Relaxed point defects in Ag2Ba2ZnO2Se2 (Cmce)

Each is one defect in a periodic cell, named by the atoms that it adds and removes. Nearby atoms may have rearranged, and its site needn't be the most stable one. Unless it was free, the lattice is the bulk crystal's, which may come from another functional.

Ba in place of one O atom (Ag16Ba17O15Se16Zn8, charge +3, atomic moments summing to 0.5 μB), loosely relaxed in r2SCAN:
72
Lattice="0 -12.1255 0 10.0795 -3.0314 -6.0628 10.0795 3.0314 6.0628" pbc="T T T"
O 10.097 -7.762 -4.655
O 10.164 -10.96 -4.275
Ba 8.552 -12.852 -4.195
O 10.041 -4.832 -4.199
Ba 12.045 -9.026 -3.13
Se 6.709 -6.276 -3.05
Zn 10.141 -6.33 -3.1
Ba 8.356 -9.182 -3.027
Se 13.371 -6.012 -3.045
Se 13.275 -12.168 -2.942
Ba 11.813 -3.121 -2.912
Se 6.134 -11.954 -2.717
Ba 8.248 -3.581 -2.743
Zn 10.803 -11.827 -2.637
O 9.867 -1.35 -2.209
O 10.155 -7.551 -1.666
Ag 4.956 -7.574 -1.551
Ag 15.126 -7.505 -1.643
Ag 5.089 -4.629 -1.51
Ag 15.168 -4.51 -1.495
Ag 15.082 -10.647 -1.434
Ag 15.167 -1.462 -1.415
O 10.243 -10.529 -1.273
Ag 4.704 -10.358 -1.204
O 10.104 -4.464 -1.216
Ag 4.902 -1.653 -1.228
Se 13.316 -9.119 -0.061
Zn 10.396 -9.024 -0.126
Ba 1.769 -8.893 -0.066
Ba 11.987 -6.07 -0.136
Se 3.259 -6.021 -0.053
Se 16.983 -11.984 0.019
Se 6.803 -9.168 -0.022
Se 16.911 -6.092 -0.033
Se 13.444 -3.033 0.018
Ba 18.374 -2.933 0.049
Ba 8.4 -0.043 -0.013
Se 3.053 -12.062 0.115
Ba 8.323 -6.21 0.06
Ba 1.772 -2.954 0.056
Se 6.804 -3.039 0.062
Zn 10.092 -3.322 0.241
Ba 11.955 -0.066 0.267
O 10.106 -1.77 1.243
Ag 4.855 -7.87 1.289
O 10.226 -7.79 1.321
Ag 15.158 -7.662 1.261
Ag 4.919 -4.375 1.368
Ag 15.17 -10.705 1.545
Ag 15.067 -4.71 1.471
Ag 15.167 -1.557 1.549
Ag 4.992 -10.713 1.593
Ag 5.042 -1.454 1.595
O 10.152 -10.856 1.732
O 10.013 -4.769 1.743
Zn 10.561 -6.322 2.701
Se 6.343 -6.195 2.724
Ba 8.377 -9.151 2.898
Se 13.231 -6.075 2.95
Ba 12.063 -9.194 2.98
Ba 11.878 -3.013 3.042
Ba 8.333 -2.842 2.96
Se 13.45 -0.049 3.109
Se 6.773 0.069 3.061
Zn 10.123 0.167 3.237
O 10.188 -7.385 4.294
O 10.046 -1.287 4.424
O 10.161 -4.178 4.737
O 10.111 1.663 4.67
Ba 8.269 -5.768 4.935
Zn 10.261 -8.89 5.743
Zn 10.107 -2.784 5.953

Ba in place of one Se atom (Ag16Ba17O16Se15Zn8, charge +2), relaxed in r2SCAN:
72
Lattice="0 -12.1255 0 10.0795 -3.0314 -6.0628 10.0795 3.0314 6.0628" pbc="T T T"
O 10.176 -13.892 -4.945
O 10.128 -7.802 -4.754
O 10.074 -10.746 -4.427
O 10.402 -4.783 -4.245
Se 13.447 -12.239 -3.12
Se 6.85 -12.116 -3.052
Ba 8.282 -9.05 -3.067
Ba 11.969 -9.128 -3.069
Se 6.899 -6.021 -3.069
Se 13.446 -5.961 -3.124
Ba 8.472 -3.006 -3.082
Zn 10.033 -11.939 -2.968
Zn 10.261 -6.162 -3.047
Ba 11.864 -2.977 -2.41
O 10.081 -1.233 -1.766
O 10.19 -7.448 -1.718
Ag 15.155 -10.632 -1.613
Ag 5.129 -7.608 -1.598
Ag 15.142 -7.482 -1.556
Ag 5.172 -4.505 -1.508
Ag 15.152 -4.497 -1.525
Ag 15.192 -1.511 -1.534
Ag 4.844 -10.796 -1.372
O 10.142 -10.435 -1.436
Ag 4.96 -1.382 -1.344
O 10.116 -4.348 -1.176
Zn 19.453 -11.762 -0.423
Zn 10.077 -8.989 -0.25
Se 16.993 -12.067 -0.088
Se 6.825 -9.115 -0.122
Se 13.51 -9.11 -0.082
Ba 1.836 -3.519 -0.104
Ba 8.265 -12.142 -0.048
Ba 11.833 -12.096 0.019
Ba 18.236 -8.966 0.046
Ba 1.704 -8.945 -0.028
Se 3.486 -6.161 -0.01
Ba 8.297 -6.093 -0.045
Se 16.9 -6.004 0.01
Se 6.926 -3.06 -0.001
Ba 18.545 -2.941 -0.009
Zn 20.009 -6.176 0.084
Ba 11.887 -6.083 0.067
Se 13.581 -2.98 0.18
Zn 9.877 -3.199 0.287
Ba 1.943 -0.331 0.427
O 10.101 -7.816 1.198
Ag 4.981 -10.82 1.345
O 10.087 -1.69 1.381
Ag 5.123 -1.434 1.392
Ag 5.146 -7.731 1.496
Ag 5.129 -4.519 1.512
Ag 15.164 -10.567 1.592
Ag 15.135 -7.595 1.584
Ag 15.197 -4.62 1.599
Ag 15.248 -1.417 1.622
O 10.082 -10.859 1.688
O 10.069 -4.707 1.738
Ba 8.265 -9.135 2.751
Ba 11.758 -9.102 2.806
Zn 10.034 -0.152 2.889
Se 6.842 -6.058 3.008
Ba 11.877 -3.066 3.042
Se 13.404 -6.142 3.093
Zn 9.868 -5.935 3.13
Ba 8.228 -2.98 3.098
Se 6.854 0.019 3.058
Se 13.474 0.065 3.085
O 10.001 -7.399 4.272
O 10.1 -1.337 4.333
O 10.021 -4.376 4.725
O 10.281 1.855 4.854

Ba in place of one Se atom (Ag16Ba17O16Se15Zn8, charge +4), loosely relaxed in r2SCAN:
72
Lattice="0 -12.1255 0 10.0795 -3.0314 -6.0628 10.0795 3.0314 6.0628" pbc="T T T"
O 10.038 -7.768 -4.753
O 9.974 -10.967 -4.405
O 9.981 -4.733 -4.23
Ba 8.316 -9.068 -3.121
Ba 11.829 -9.087 -3.108
Se 6.665 -12.092 -3.007
Se 13.171 -12.112 -2.989
Se 6.683 -6.089 -3.003
Zn 10.029 -6.106 -2.975
Se 13.155 -6.059 -3.006
Ba 8.293 -3.157 -2.893
Ba 11.826 -3.068 -2.923
Zn 10.012 -11.953 -2.844
Ag 5.244 -10.051 -2.315
Ag 5.265 -1.971 -2.23
O 10.005 -1.391 -1.87
Ag 15.114 -10.735 -1.718
O 10.006 -7.476 -1.7
Ag 15.099 -7.403 -1.742
O 10.028 -10.489 -1.393
Ag 4.964 -7.451 -1.412
Ag 4.999 -4.625 -1.415
O 9.997 -4.432 -1.243
Ag 15.083 -4.442 -1.135
Ag 15.12 -1.487 -1.003
Se 13.334 -9.115 -0.168
Zn 10.024 -9.047 -0.202
Ba 4.444 -12.008 0.041
Se 6.524 -9.239 -0.002
Ba 18.235 -8.972 -0.017
Ba 11.787 -6.098 0.035
Se 3.159 -6.004 -0.004
Se 16.857 -6.007 -0.01
Se 6.519 -2.892 0.031
Ba 11.811 -0.052 0.048
Se 16.962 -12.048 0.063
Ba 1.761 -8.965 0.07
Ba 8.243 -6.134 0.066
Se 13.326 -3.023 0.124
Ba 1.653 -2.949 0.1
Ba 18.33 -2.928 0.066
Ba 8.378 -0.052 0.063
Zn 10.072 -3.228 0.159
O 2.056 -11.749 0.408
Ag 15.078 -10.581 1.125
Ag 15.055 -7.615 1.083
O 10.021 -7.871 1.237
O 10.056 -1.78 1.293
Ag 4.978 -7.477 1.45
Ag 4.982 -4.673 1.461
O 10.049 -10.887 1.7
O 10.024 -4.776 1.741
Ag 15.017 -4.686 1.732
Ag 15.076 -1.352 1.791
Ag 5.236 -2.023 2.251
Ag 5.285 -10.06 2.366
Ba 11.829 -9.1 2.715
Ba 8.364 -9.06 2.985
Se 6.73 -6.043 3.042
Ba 8.323 -3.004 3.001
Ba 11.853 -2.966 3.041
Se 6.657 0.013 3.044
Se 13.092 -6.065 3.093
Se 13.167 0.061 3.115
Zn 10.071 0.102 3.192
Zn 10.1 -5.894 3.259
O 10.012 -1.353 4.402
O 10.005 -7.367 4.498
O 10.024 1.62 4.624
O 10.019 -4.36 4.722
Zn 10.494 -8.968 5.592
Zn 10.025 -2.848 5.875

Ba in place of one Se atom (Ag16Ba17O16Se15Zn8, charge -2), loosely relaxed in r2SCAN:
72
Lattice="0 -12.1255 0 10.0795 -3.0314 -6.0628 10.0795 3.0314 6.0628" pbc="T T T"
Zn 9.591 -3.338 -5.711
O 10.481 -13.946 -4.926
O 9.997 -7.655 -4.675
O 10.182 -10.664 -4.278
O 9.927 -4.722 -4.3
Zn 9.937 -6.202 -3.157
Se 7.385 -12.221 -3.137
Ba 8.209 -9.135 -3.088
Se 13.372 -5.995 -3.118
Ba 11.886 -9.056 -2.962
Se 6.663 -6.154 -2.965
Ba 11.808 -2.981 -2.889
Se 13.395 -12.055 -2.836
Zn 9.923 -11.95 -2.829
Ba 8.303 -3.085 -2.781
Ag 4.771 -1.056 -1.784
Ag 15.202 -7.483 -1.651
O 10.058 -7.409 -1.734
Ag 15.138 -4.539 -1.684
Ag 15.306 -10.709 -1.553
Ag 15.166 -1.563 -1.555
O 10.168 -1.342 -1.648
Ag 5.095 -4.267 -1.506
Ag 4.923 -7.853 -1.428
O 10.234 -10.448 -1.331
O 10.107 -4.342 -1.259
Ag 5.164 -10.575 -1.069
Ba 2.121 -11.527 -0.729
Zn 9.769 -8.915 -0.258
Ba 11.902 -6.039 -0.17
Se 13.694 -9.069 -0.111
Ba 18.598 -9.122 -0.106
Se 16.8 -6.137 0.048
Ba 8.267 -6.007 -0.007
Se 3.409 -5.888 0.001
Zn 20.068 -5.891 0.007
Ba 18.216 -3.16 0.029
Ba 1.745 -3.066 -0.027
Ba 11.804 -0.088 -0.007
Se 7.331 -9.074 0.06
Se 13.522 -3.08 0.052
Se 6.845 -3.023 0.107
Se 17.095 -0.058 0.101
Ba 8.233 -0.042 0.07
Ba 1.82 -8.557 0.22
Zn 9.997 -3.156 0.205
Ag 4.685 -1.207 0.975
O 10.237 -7.683 1.188
Ag 5.14 -7.825 1.383
Ag 4.652 -10.671 1.546
Ag 15.319 -10.651 1.521
Ag 5.092 -4.464 1.536
O 10.054 -1.732 1.454
Ag 15.155 -1.528 1.562
Ag 15.021 -4.942 1.68
O 9.969 -4.653 1.661
O 10.005 -10.956 1.764
Ba 11.824 -9.327 2.323
Ag 14.895 -7.97 2.303
Zn 10.316 -6.191 2.736
Se 13.327 -0.092 2.949
Se 6.792 -6.139 2.976
Se 12.92 -6.06 2.96
Zn 9.965 -0.227 2.988
Ba 8.458 -9.129 3.116
Ba 8.257 -3.131 3.11
Ba 11.849 -3.039 3.07
Se 6.893 -0.004 3.11
O 10.099 -7.336 4.202
O 10.032 -1.348 4.49
O 10.099 -4.228 4.83
O 10.319 1.811 4.872

Ba in place of one Se atom (Ag16Ba17O16Se15Zn8, charge +3, atomic moments summing to 0.5 μB), loosely relaxed in r2SCAN:
72
Lattice="0 -12.1255 0 10.0795 -3.0314 -6.0628 10.0795 3.0314 6.0628" pbc="T T T"
O 10.224 -13.911 -4.943
O 10.105 -7.803 -4.753
O 10.047 -10.753 -4.43
O 10.412 -4.777 -4.245
Se 13.447 -12.269 -3.142
Ba 8.276 -9.052 -3.054
Ba 11.965 -9.125 -3.078
Zn 10.259 -6.173 -3.068
Se 6.892 -6.021 -3.07
Se 13.444 -5.934 -3.142
Ba 8.485 -3.013 -3.083
Se 6.786 -12.125 -3.031
Zn 10.068 -11.94 -2.972
Ba 11.857 -2.985 -2.397
O 10.084 -1.227 -1.769
O 10.187 -7.444 -1.725
Ag 15.153 -10.651 -1.608
Ag 5.121 -7.574 -1.607
Ag 15.134 -7.47 -1.568
Ag 5.153 -4.549 -1.513
Ag 15.139 -4.502 -1.477
Ag 15.181 -1.501 -1.476
Ag 4.954 -10.758 -1.445
O 10.151 -10.439 -1.44
Ag 5.073 -1.457 -1.409
O 10.09 -4.339 -1.164
Zn 10.101 -8.993 -0.262
Ba 8.318 -12.138 -0.052
Se 17.016 -12.078 -0.087
Se 6.756 -9.143 -0.107
Se 13.502 -9.109 -0.11
Ba 1.801 -3.502 -0.108
Ba 11.859 -12.09 0.02
Ba 1.681 -8.941 -0.033
Se 3.465 -6.167 -0.01
Ba 8.296 -6.09 -0.048
Se 16.901 -6.006 0.015
Se 6.872 -3.031 -0.009
Ba 18.534 -2.943 -0.016
Ba 18.219 -8.98 0.051
Zn 19.981 -6.191 0.099
Ba 11.872 -6.087 0.072
Se 13.574 -2.98 0.213
Zn 9.908 -3.192 0.299
Ba 2.004 -0.345 0.446
O 10.075 -7.823 1.181
Ag 5.057 -10.752 1.388
O 10.097 -1.68 1.379
Ag 15.157 -10.588 1.512
Ag 5.136 -7.663 1.524
Ag 15.113 -7.582 1.523
Ag 5.113 -4.555 1.52
Ag 5.172 -1.49 1.454
Ag 15.19 -4.627 1.605
Ag 15.234 -1.407 1.64
O 10.08 -10.856 1.687
O 10.06 -4.701 1.738
Ba 8.257 -9.12 2.746
Ba 11.744 -9.098 2.799
Zn 10.055 -0.152 2.879
Se 6.838 -6.053 3.016
Se 6.795 0.03 3.034
Se 13.403 -6.17 3.116
Zn 9.852 -5.916 3.141
Ba 11.867 -3.071 3.056
Ba 8.224 -2.971 3.103
Se 13.474 0.105 3.108
O 9.978 -7.397 4.26
O 10.072 -1.327 4.326
O 10 -4.378 4.726
O 10.345 1.857 4.872
Zn 9.415 -8.739 5.639

Ba in place of one Se atom (Ag16Ba17O16Se15Zn8, charge -1, atomic moments summing to 0.6 μB), loosely relaxed in r2SCAN:
72
Lattice="0 -12.1255 0 10.0795 -3.0314 -6.0628 10.0795 3.0314 6.0628" pbc="T T T"
Zn 9.574 -3.349 -5.703
O 10.465 -13.949 -4.924
O 10.012 -7.67 -4.679
O 10.179 -10.672 -4.283
O 9.938 -4.723 -4.297
Zn 9.927 -6.199 -3.153
Se 7.364 -12.215 -3.13
Ba 8.21 -9.132 -3.11
Se 13.368 -5.989 -3.12
Ba 11.868 -9.051 -2.971
Se 6.687 -6.138 -2.977
Se 13.45 -12.04 -2.885
Ba 11.808 -2.98 -2.892
Zn 9.896 -11.951 -2.843
Ba 8.305 -3.069 -2.782
Ag 4.721 -1.138 -1.838
O 10.04 -7.4 -1.724
Ag 15.134 -4.533 -1.681
O 10.181 -1.32 -1.654
Ag 15.191 -7.476 -1.636
Ag 15.309 -10.668 -1.53
Ag 4.997 -7.868 -1.48
Ag 5.099 -4.269 -1.515
Ag 15.173 -1.554 -1.52
O 10.144 -10.42 -1.322
O 10.103 -4.332 -1.249
Ag 5.237 -10.733 -1.063
Ba 2.112 -11.586 -0.696
Zn 9.735 -8.88 -0.276
Se 13.661 -9.057 -0.113
Ba 18.59 -9.134 -0.102
Ba 11.895 -6.036 -0.136
Se 7.14 -9.037 0.021
Se 16.819 -6.135 0.032
Se 3.492 -5.961 -0.002
Ba 8.262 -5.981 -0.004
Zn 20.049 -5.9 -0.008
Ba 18.22 -3.159 0.017
Ba 1.743 -3.104 -0.021
Ba 11.807 -0.058 -0.028
Se 13.503 -3.068 0.05
Se 6.822 -2.998 0.105
Se 17.09 -0.062 0.096
Ba 8.244 -0.024 0.068
Ba 1.807 -8.573 0.228
Zn 10.035 -3.138 0.202
Ag 4.762 -1.209 0.955
O 10.147 -7.696 1.195
O 10.066 -1.723 1.448
Ag 15.321 -10.663 1.482
Ag 5.156 -7.727 1.455
Ag 4.677 -10.712 1.583
Ag 15.039 -4.898 1.615
Ag 5.09 -4.458 1.559
Ag 15.144 -1.532 1.571
O 10.045 -4.665 1.666
O 9.98 -10.948 1.758
Ba 11.783 -9.314 2.33
Ag 14.869 -8.012 2.291
Zn 10.293 -6.167 2.781
Se 6.835 -6.111 3.003
Se 13.045 -6.053 3.044
Zn 9.967 -0.222 2.987
Se 13.308 -0.092 2.96
Ba 8.439 -9.125 3.105
Ba 8.267 -3.114 3.103
Ba 11.865 -3.046 3.076
Se 6.886 0.002 3.107
O 10.154 -7.351 4.199
O 10.036 -1.357 4.482
O 10.107 -4.247 4.825
O 10.311 1.798 4.88

Ba in place of one Ag atom (Ag15Ba17O16Se16Zn8, charge +1), loosely relaxed in r2SCAN:
72
Lattice="0 -12.1255 0 10.0795 -3.0314 -6.0628 10.0795 3.0314 6.0628" pbc="T T T"
O 10.04 -13.895 -4.804
O 10.072 -7.761 -4.71
O 10.071 -10.822 -4.329
O 10.07 -4.748 -4.341
Ba 8.306 -9.118 -3.124
Ba 11.85 -9.088 -3.068
Se 6.758 -12.143 -3.001
Se 6.79 -6.063 -3.011
Zn 10.069 -6.094 -3.047
Se 13.348 -6.035 -3.025
Ba 8.293 -2.988 -3.043
Ba 11.748 -3.011 -2.993
Zn 10.118 -12.01 -2.912
Se 13.305 -12.034 -2.936
Ag 5.097 -10.476 -1.863
O 10.091 -7.407 -1.705
O 10.079 -1.294 -1.714
Ag 15.135 -7.539 -1.59
Ag 15.148 -10.572 -1.519
Ag 5.013 -7.55 -1.526
Ag 5.048 -4.508 -1.471
Ag 15.113 -4.435 -1.51
Ag 4.994 -1.35 -1.358
O 10.087 -10.418 -1.326
O 10.072 -4.365 -1.339
Ag 15.05 -1.42 -1.244
Zn 10.032 -8.934 -0.183
Se 6.898 -8.981 -0.12
Se 2.992 -0.103 -0.131
Se 16.87 -12.115 -0.002
Ba 1.65 -9.074 -0.042
Se 13.375 -9.095 -0.046
Ba 18.404 -9.111 0.002
Se 3.288 -6.087 -0.008
Ba 11.89 -6.067 -0.032
Se 16.845 -6.06 -0.028
Ba 8.301 -6.011 -0.038
Ba 1.784 -3.07 0.023
Se 6.79 -3.007 -0.02
Se 13.359 -3.043 0.016
Zn 0.06 -0.121 0.023
Ba 8.426 -0.041 0.031
Zn 10.113 -3.149 0.076
Ba 18.358 -3.025 0.087
Ba 11.843 0.006 0.104
O 10.079 -7.75 1.278
Ag 15.117 -7.614 1.35
O 10.107 -1.775 1.315
Ba 5.038 -10.726 1.458
Ag 15.123 -10.622 1.521
Ag 5.063 -7.463 1.51
Ag 5.032 -4.643 1.505
Ag 15.128 -4.576 1.524
Ag 15.116 -1.525 1.641
O 10.114 -4.74 1.655
Ag 5.163 -1.857 1.656
O 10.078 -10.871 1.786
Ba 11.843 -9.121 2.935
Zn 10.095 -6.151 2.878
Ba 8.364 -9.08 3.04
Se 6.816 -6.067 3.016
Se 13.325 -6.047 3.006
Ba 8.364 -3.084 3.042
Ba 11.865 -3.01 3.036
Se 13.428 0.017 3.077
Se 6.964 -0.13 3.17
Zn 10.027 0.065 3.224
O 10.065 -7.38 4.266
O 10.125 -1.377 4.431
O 10.01 1.628 4.725
O 10.069 -4.326 4.766
Zn 10.074 -2.909 5.977

Zn in place of one O atom (Ag16Ba16O15Se16Zn9, charge +2), relaxed in r2SCAN:
72
Lattice="0 -12.1255 0 10.0795 -3.0314 -6.0628 10.0795 3.0314 6.0628" pbc="T T T"
O 10.079 -7.908 -4.704
O 10.085 -11.425 -4.465
Zn 10.086 -13.453 -4.382
O 10.081 -4.847 -4.238
Ba 8.225 -9.031 -3.071
Ba 11.929 -9.04 -3.071
Se 6.87 -12.133 -3.031
Se 13.3 -12.134 -3.033
Se 6.718 -6.12 -3.008
Se 13.441 -6.124 -3.008
Zn 10.082 -6.126 -2.909
Ba 8.166 -3.26 -2.914
Ba 11.998 -3.26 -2.913
Zn 10.063 -11.73 -2.591
O 10.083 -1.493 -2.397
O 10.079 -7.521 -1.668
Ag 5.082 -10.625 -1.536
Ag 15.083 -10.625 -1.535
Ag 5.022 -7.579 -1.478
Ag 15.14 -7.583 -1.48
Ag 5.024 -4.511 -1.511
Ag 15.136 -4.517 -1.511
Ag 5.048 -1.431 -1.497
Ag 15.115 -1.429 -1.495
O 10.082 -4.479 -1.305
O 10.081 -10.461 -1.245
Ba 1.919 -8.91 -0.215
Ba 18.246 -8.911 -0.214
Se 3.28 -12.072 0.02
Se 16.889 -12.071 0.022
Se 6.79 -9.116 -0.001
Zn 10.078 -9.073 0.038
Se 13.374 -9.118 -0.002
Ba 8.257 -6.122 0.01
Ba 11.904 -6.123 0.012
Se 3.293 -6.005 -0.023
Se 16.869 -6.006 -0.022
Se 6.766 -3.031 0.02
Se 13.399 -3.029 0.019
Zn 10.08 -3.283 0.126
Ba 1.783 -2.955 0.085
Ba 18.38 -2.955 0.084
Ba 11.915 -0.034 0.147
Ba 8.242 -0.033 0.155
O 10.08 -1.741 1.148
O 10.08 -7.736 1.359
Ag 5.015 -10.609 1.543
Ag 15.149 -10.609 1.542
Ag 5.002 -7.636 1.522
Ag 15.162 -7.637 1.522
Ag 5.048 -4.561 1.487
Ag 15.115 -4.56 1.485
Ag 5.047 -1.49 1.516
Ag 15.114 -1.486 1.514
O 10.079 -10.784 1.713
O 10.081 -4.721 1.67
Zn 10.079 -6.108 2.927
Ba 8.254 -9.063 3.014
Ba 11.907 -9.062 3.013
Se 6.744 -6.063 2.973
Se 13.423 -6.063 2.971
Ba 8.294 -2.974 2.994
Ba 11.868 -2.972 2.993
Se 6.772 0.039 3.079
Se 13.387 0.042 3.075
Zn 10.081 0.242 3.251
O 10.081 -7.344 4.339
O 10.081 -1.273 4.382
O 10.082 -4.275 4.671
O 10.081 1.74 4.728
Zn 10.081 -2.822 5.842
Zn 10.08 -8.861 5.888

Zn in place of one O atom (Ag16Ba16O15Se16Zn9, charge -2), loosely relaxed in r2SCAN:
72
Lattice="0 -12.1255 0 10.0795 -3.0314 -6.0628 10.0795 3.0314 6.0628" pbc="T T T"
Zn 10.072 -9.12 -5.958
Zn 10.57 -14.045 -4.848
O 10.06 -7.668 -4.725
O 10.185 -10.596 -4.433
O 10.107 -4.746 -4.238
Zn 10.047 -12.318 -3.231
Se 7.281 -12.243 -3.224
Zn 10.098 -6.21 -3.111
Se 13.383 -12.077 -2.987
Ba 8.354 -9.145 -2.994
Ba 11.879 -9.098 -2.969
Se 6.788 -6.082 -3.04
Se 13.447 -6.052 -3.022
Ba 8.328 -3.195 -2.971
Ba 12.012 -3.172 -2.604
O 10.116 -7.408 -1.695
Ag 5.075 -4.382 -1.551
Ag 15.121 -7.585 -1.465
Ag 5.023 -7.449 -1.504
Ag 15.167 -4.56 -1.481
Ag 15.128 -1.478 -1.49
Ag 5.043 -1.371 -1.546
O 10.085 -1.397 -1.513
Ag 4.924 -10.815 -1.427
Ag 15.096 -10.614 -1.447
O 10.118 -10.416 -1.353
O 10.118 -4.367 -1.185
Ba 8.241 -12.127 -0.078
Se 16.921 -12.137 -0.058
Se 6.68 -9.077 -0.062
Ba 18.376 -9.035 -0.15
Ba 11.816 -12.121 -0.003
Ba 1.958 -8.737 -0.038
Ba 8.359 -6.077 -0.005
Se 16.883 -6.103 0.032
Se 3.337 -5.892 0.021
Se 6.901 -3.088 0.001
Ba 18.352 -3.097 -0.033
Ba 1.708 -2.905 0.005
Zn 9.968 -2.899 -0.007
Zn 10.135 -9.203 0.066
Se 13.42 -9.061 0.083
Ba 11.832 -6.069 0.06
Se 13.501 -3.061 0.149
Se 2.72 -11.879 0.32
O 10.085 -7.795 1.292
Ag 4.966 -1.392 1.255
O 10.041 -1.661 1.426
Ag 4.916 -10.658 1.459
Ag 5.027 -7.56 1.531
Ag 5.103 -4.432 1.521
Ag 15.159 -1.412 1.546
O 10.04 -10.775 1.584
Ag 15.204 -10.598 1.62
Ag 15.177 -4.7 1.588
O 10.08 -4.719 1.736
Ag 15.205 -7.733 1.794
Ba 8.22 -9.096 2.815
Se 6.762 -6.049 3.011
Ba 8.305 -2.996 3.039
Ba 11.813 -2.957 3.044
Se 6.721 -0.013 2.992
Zn 10.011 0.038 3.009
Se 13.321 0.007 3.018
Ba 11.851 -9.057 3.1
Zn 10.082 -5.984 3.073
Se 13.365 -6.025 3.081
O 9.997 -7.382 4.278
O 10.035 -1.335 4.366
O 9.945 1.539 4.464
O 10.099 -4.321 4.726
Zn 9.564 -9.15 5.642

Zn in place of one O atom (Ag16Ba16O15Se16Zn9, charge -1, atomic moments summing to 0.6 μB), relaxed in r2SCAN:
72
Lattice="0 -12.1255 0 10.0795 -3.0314 -6.0628 10.0795 3.0314 6.0628" pbc="T T T"
Zn 10.066 -9.115 -5.945
Zn 10.627 -14.102 -4.875
O 10.062 -7.7 -4.697
O 10.145 -10.684 -4.377
O 10.132 -4.745 -4.212
Zn 10.298 -12.351 -3.215
Se 6.956 -12.205 -3.138
Zn 10.083 -6.207 -3.089
Se 13.362 -12.103 -3.012
Ba 8.351 -9.168 -2.98
Ba 11.873 -9.095 -2.969
Se 6.816 -6.065 -3.035
Se 13.457 -6.088 -3.006
Ba 8.344 -3.144 -2.979
Ba 12.035 -3.218 -2.639
O 10.104 -7.4 -1.671
Ag 4.976 -10.781 -1.465
Ag 15.086 -10.618 -1.481
Ag 5.025 -7.442 -1.524
Ag 15.169 -4.565 -1.485
Ag 5.083 -4.429 -1.534
Ag 15.128 -1.483 -1.496
Ag 5.055 -1.438 -1.491
O 10.091 -1.353 -1.549
Ag 15.14 -7.596 -1.45
O 10.121 -10.396 -1.325
O 10.115 -4.335 -1.183
Ba 8.288 -12.105 -0.07
Se 16.917 -12.121 -0.054
Se 6.666 -9.08 -0.061
Ba 18.386 -9.026 -0.071
Ba 1.936 -8.77 -0.091
Ba 11.838 -12.104 0.018
Ba 8.342 -6.053 -0.012
Se 16.9 -6.075 0.032
Se 3.329 -5.909 0.018
Ba 18.357 -3.073 -0.025
Se 6.878 -3.049 0.004
Ba 1.699 -2.928 0.018
Zn 10.001 -2.885 -0.007
Zn 10.136 -9.153 0.061
Se 13.376 -9.066 0.055
Ba 11.834 -6.053 0.06
Se 13.491 -3.035 0.15
Se 2.83 -11.935 0.217
O 10.063 -7.766 1.317
Ag 4.974 -1.44 1.344
Ag 4.937 -10.679 1.445
O 10.055 -1.653 1.407
Ag 5.021 -7.547 1.533
Ag 5.113 -4.473 1.52
O 10.05 -10.761 1.601
Ag 15.137 -10.613 1.56
Ag 15.164 -7.647 1.633
Ag 15.184 -4.627 1.573
Ag 15.165 -1.428 1.564
O 10.082 -4.721 1.756
Ba 8.165 -9.11 2.807
Zn 10.02 -6.06 3.01
Se 6.781 -6.047 3.023
Ba 8.313 -3.001 3.049
Se 6.723 -0.005 3
Zn 10.01 0.059 3.024
Ba 11.815 -9.068 3.07
Se 13.414 -6.064 3.057
Ba 11.807 -2.964 3.058
Se 13.354 0.039 3.052
O 9.968 -7.387 4.286
O 10.049 -1.319 4.358
O 9.908 1.551 4.462
O 10.094 -4.308 4.771
Zn 9.559 -9.109 5.596

Zn in place of one Se atom (Ag16Ba16O16Se15Zn9, charge +2), relaxed in r2SCAN:
72
Lattice="0 -12.1255 0 10.0795 -3.0314 -6.0628 10.0795 3.0314 6.0628" pbc="T T T"
O 10.147 -13.861 -4.765
O 10.057 -7.771 -4.751
O 10.045 -10.803 -4.358
O 10.065 -4.749 -4.332
Se 13.372 -12.189 -3.081
Ba 8.293 -9.088 -3.056
Ba 11.852 -9.09 -3.07
Zn 10.054 -6.102 -3.058
Se 13.355 -6.005 -3.079
Se 6.711 -12.117 -3.016
Zn 10.074 -12.054 -2.983
Se 6.779 -6.057 -3.023
Ba 8.319 -3.03 -3.015
Ba 11.775 -3.027 -2.951
O 10.073 -7.396 -1.721
O 10.056 -1.288 -1.719
Ag 15.101 -10.617 -1.559
Ag 5.07 -10.531 -1.61
Ag 15.104 -7.548 -1.561
Ag 5.093 -1.584 -1.611
Ag 5.014 -7.517 -1.525
Ag 5.027 -4.583 -1.515
O 10.075 -10.425 -1.359
Ag 15.074 -4.544 -1.42
Ag 15.094 -1.495 -1.417
O 10.051 -4.326 -1.269
Zn 10.078 -9.063 -0.094
Se 13.362 -9.101 -0.062
Ba 1.709 -9.057 0.006
Se 6.714 -9.131 -0.015
Ba 18.362 -9.101 0.004
Se 3.268 -6.062 0
Ba 8.298 -6.063 0
Ba 11.826 -6.062 0
Se 16.845 -6.063 0
Zn 20.11 -6.063 0
Ba 1.708 -3.069 -0.005
Se 6.715 -2.996 0.017
Ba 18.362 -3.026 -0.004
Zn 3.865 0 0
Ba 8.314 -0.001 -0.001
Ba 11.835 0 0.001
Se 16.874 0 0
Zn 20.115 0 0
Zn 10.078 -3.063 0.093
Se 13.363 -3.024 0.061
O 10.05 -7.801 1.268
Ag 15.094 -10.63 1.416
Ag 15.073 -7.581 1.42
O 10.074 -1.702 1.358
Ag 5.027 -7.543 1.515
Ag 5.014 -4.609 1.526
Ag 5.091 -10.542 1.612
Ag 15.104 -4.579 1.561
Ag 5.072 -1.593 1.608
Ag 15.102 -1.508 1.559
O 10.057 -10.838 1.718
O 10.073 -4.73 1.721
Ba 8.319 -9.096 3.013
Ba 11.776 -9.098 2.951
Se 6.779 -6.07 3.025
Zn 10.072 -0.071 2.984
Se 6.712 -0.008 3.017
Se 13.353 -6.118 3.076
Zn 10.056 -6.023 3.059
Ba 8.293 -3.039 3.055
Ba 11.852 -3.034 3.07
Se 13.375 0.065 3.08
O 10.065 -7.377 4.331
O 10.045 -1.323 4.358
O 10.057 -4.355 4.751
O 10.148 1.735 4.765
